Relaxed structures: Pmmn RuB2(100) on P-3m1 SrZn2As2(0001)

3 cells of RuB2(100) on 4 of SrZn2As2(0001), with [001] along [11-20]; the film is strained by +4.5% and +4.1% in the plane and −1.9% along its normal. The learned potential PET-MAD placed the film on the substrate, for up to three pairs of terminations. DFT then relaxed up to 6 Å on each side of the interface, with the rest of the substrate held and the rest of the film rigid, and the same atoms of each slab alone.

The interface (32 As, 48 B, 24 Ru, 16 Sr and 32 Zn atoms), relaxed in r2SCAN+rVV10:
152
Lattice="4.2022 0 0 0 14.557 0 0 0 51.2" pbc="T T F"
Zn 2.1 1.214 6.655
Zn 4.202 4.853 6.655
Zn 2.1 8.492 6.655
Zn 4.202 12.131 6.655
As 4.199 2.425 7.003
As 2.098 6.065 7.003
As 4.199 9.704 7.003
As 2.098 13.343 7.003
Sr 0 0.004 9.109
Sr 2.101 3.643 9.109
Sr 0 7.282 9.109
Sr 2.101 10.921 9.109
As 2.101 1.213 11.08
As 0 4.852 11.08
As 2.101 8.492 11.08
As 0 12.131 11.08
Zn 0 2.426 11.8
Zn 2.101 6.065 11.8
Zn 0 9.705 11.8
Zn 2.101 13.344 11.8
Zn 2.101 1.213 13.668
Zn 0 4.852 13.668
Zn 2.101 8.492 13.668
Zn 0 12.131 13.668
As 0 2.426 14.389
As 2.101 6.065 14.389
As 0 9.705 14.389
As 2.101 13.344 14.389
Sr 0 0 16.358
Sr 2.101 3.639 16.358
Sr 0 7.278 16.358
Sr 2.101 10.918 16.358
As 2.101 1.213 18.327
As 0 4.852 18.327
As 2.101 8.492 18.327
As 0 12.131 18.327
Zn 0 2.426 19.047
Zn 2.101 6.065 19.047
Zn 0 9.705 19.047
Zn 2.101 13.344 19.047
Zn 2.101 1.213 20.915
Zn 0 4.852 20.915
Zn 2.101 8.492 20.915
Zn 0 12.131 20.915
As 0 2.426 21.635
As 2.101 6.065 21.635
As 0 9.705 21.635
As 2.101 13.344 21.635
Sr 0 0 23.604
Sr 2.101 3.639 23.604
Sr 0 7.278 23.604
Sr 2.101 10.918 23.604
As 2.101 1.213 25.573
As 0 4.852 25.573
As 2.101 8.492 25.573
As 0 12.131 25.573
Zn 0 2.426 26.294
Zn 2.101 6.065 26.294
Zn 0 9.705 26.294
Zn 2.101 13.344 26.294
Zn 2.101 1.213 28.162
Zn 0 4.852 28.162
Zn 2.101 8.492 28.162
Zn 0 12.131 28.162
As 2.069 13.362 28.83
As 4.202 2.452 28.944
As 2.118 6.025 28.89
As 0 9.705 28.854
Sr 2.097 11.001 30.674
Sr 4.081 0.003 30.777
Sr 0.062 7.24 30.768
Sr 2.108 3.555 31.215
As 2.21 8.576 32.553
As 0.003 12.302 32.844
As 1.883 0.712 32.934
As 4.195 5.092 32.973
Zn 0.087 9.812 33.061
Zn 2.238 6.392 33.738
Zn 3.905 1.796 33.797
Zn 2.185 11.324 33.899
B 1.091 0.083 34.917
B 1.004 4.848 34.903
Ru 3.233 13.727 34.948
Ru 3.198 3.934 35.085
Ru 3.154 8.811 35.142
B 0.948 9.714 35.146
B 1.037 12.889 35.055
B 1.044 3.141 35.159
B 0.987 8.006 35.292
B 4.102 0.658 36.326
Ru 1.818 6.379 36.296
Ru 1.886 1.621 36.379
B 4.042 2.46 36.407
B 4.025 5.446 36.377
B 3.969 7.274 36.406
B 3.977 10.407 36.405
Ru 1.802 11.291 36.365
B 4.02 12.233 36.352
B 1.022 0.074 37.753
B 1.022 3.075 37.804
Ru 3.208 3.983 37.84
B 1.007 4.904 37.789
B 0.999 7.941 37.789
B 0.998 9.773 37.805
B 1.015 12.803 37.78
Ru 3.217 13.716 37.787
Ru 3.204 8.867 37.855
Ru 1.861 6.428 39.122
Ru 1.861 11.288 39.148
B 4.064 0.645 39.185
Ru 1.865 1.562 39.164
B 4.058 2.485 39.2
B 4.059 5.503 39.192
B 4.052 7.342 39.193
B 4.05 10.37 39.2
B 4.054 12.215 39.182
B 1.053 0.08 40.59
B 1.052 3.069 40.588
Ru 3.232 4.001 40.62
B 1.053 4.933 40.59
B 1.052 7.921 40.588
Ru 3.232 8.854 40.62
B 1.053 9.785 40.59
B 1.052 12.774 40.588
Ru 3.232 13.706 40.62
Ru 1.913 1.576 41.909
Ru 1.913 6.428 41.909
Ru 1.913 11.281 41.909
B 4.115 0.658 41.999
B 4.112 2.492 42
B 4.114 5.51 41.999
B 4.112 7.345 42
B 4.114 10.362 41.999
B 4.112 12.197 42
B 1.127 0.062 43.434
B 1.126 3.089 43.43
B 1.127 4.914 43.434
B 1.126 7.942 43.43
B 1.127 9.767 43.434
B 1.126 12.794 43.43
Ru 3.293 4.003 43.478
Ru 3.293 8.856 43.478
Ru 3.293 13.708 43.478
B 4.121 0.734 44.618
Ru 1.953 1.577 44.597
B 4.117 2.424 44.617
B 4.121 5.587 44.618
Ru 1.953 6.429 44.597
B 4.117 7.276 44.617
B 4.121 10.439 44.618
Ru 1.953 11.281 44.597
B 4.117 12.129 44.617

The strained slab of Pmmn RuB2(100) alone (48 B and 24 Ru atoms), relaxed in r2SCAN+rVV10:
72
Lattice="4.2022 0 0 0 14.557 0 0 0 23.04" pbc="T T F"
B 0.919 0.027 6.738
B 0.919 3.173 6.739
B 0.919 4.879 6.738
B 0.919 8.026 6.738
B 0.919 9.732 6.738
B 0.919 12.878 6.738
Ru 3.095 4.026 6.84
Ru 3.095 8.879 6.84
Ru 3.095 13.731 6.84
Ru 1.799 1.6 7.868
Ru 1.799 6.452 7.868
Ru 1.799 11.305 7.868
B 3.952 0.691 7.967
B 3.951 2.508 7.967
B 3.952 5.543 7.967
B 3.951 7.361 7.967
B 3.952 10.396 7.967
B 3.951 12.213 7.967
B 0.963 0.099 9.397
B 0.963 3.1 9.397
B 0.963 4.952 9.397
B 0.963 7.952 9.397
B 0.963 9.804 9.397
B 0.963 12.805 9.397
Ru 3.168 4.026 9.506
Ru 3.168 8.878 9.506
Ru 3.168 13.73 9.506
Ru 1.845 1.6 10.735
Ru 1.845 6.452 10.735
Ru 1.845 11.304 10.735
B 4.037 0.672 10.819
B 4.036 2.528 10.819
B 4.037 5.524 10.819
B 4.036 7.38 10.819
B 4.037 10.376 10.819
B 4.036 12.232 10.819
B 1.043 0.105 12.222
B 1.042 3.094 12.22
B 1.043 4.958 12.222
B 1.042 7.946 12.22
B 1.043 9.81 12.222
B 1.042 12.799 12.22
Ru 3.222 4.026 12.252
Ru 3.222 8.879 12.252
Ru 3.222 13.731 12.252
Ru 1.903 1.601 13.541
Ru 1.903 6.453 13.541
Ru 1.903 11.306 13.541
B 4.105 0.683 13.63
B 4.103 2.517 13.632
B 4.104 5.535 13.63
B 4.103 7.37 13.632
B 4.104 10.387 13.63
B 4.103 12.222 13.632
B 1.117 0.087 15.065
B 1.116 3.114 15.062
Ru 3.283 4.028 15.109
B 1.117 4.939 15.065
B 1.116 7.967 15.062
Ru 3.283 8.881 15.109
B 1.117 9.792 15.065
B 1.116 12.819 15.062
Ru 3.283 13.733 15.109
B 4.111 0.759 16.249
Ru 1.943 1.602 16.229
B 4.106 2.449 16.248
B 4.111 5.612 16.249
Ru 1.943 6.454 16.229
B 4.106 7.301 16.248
B 4.111 10.464 16.249
Ru 1.943 11.306 16.229
B 4.106 12.154 16.248
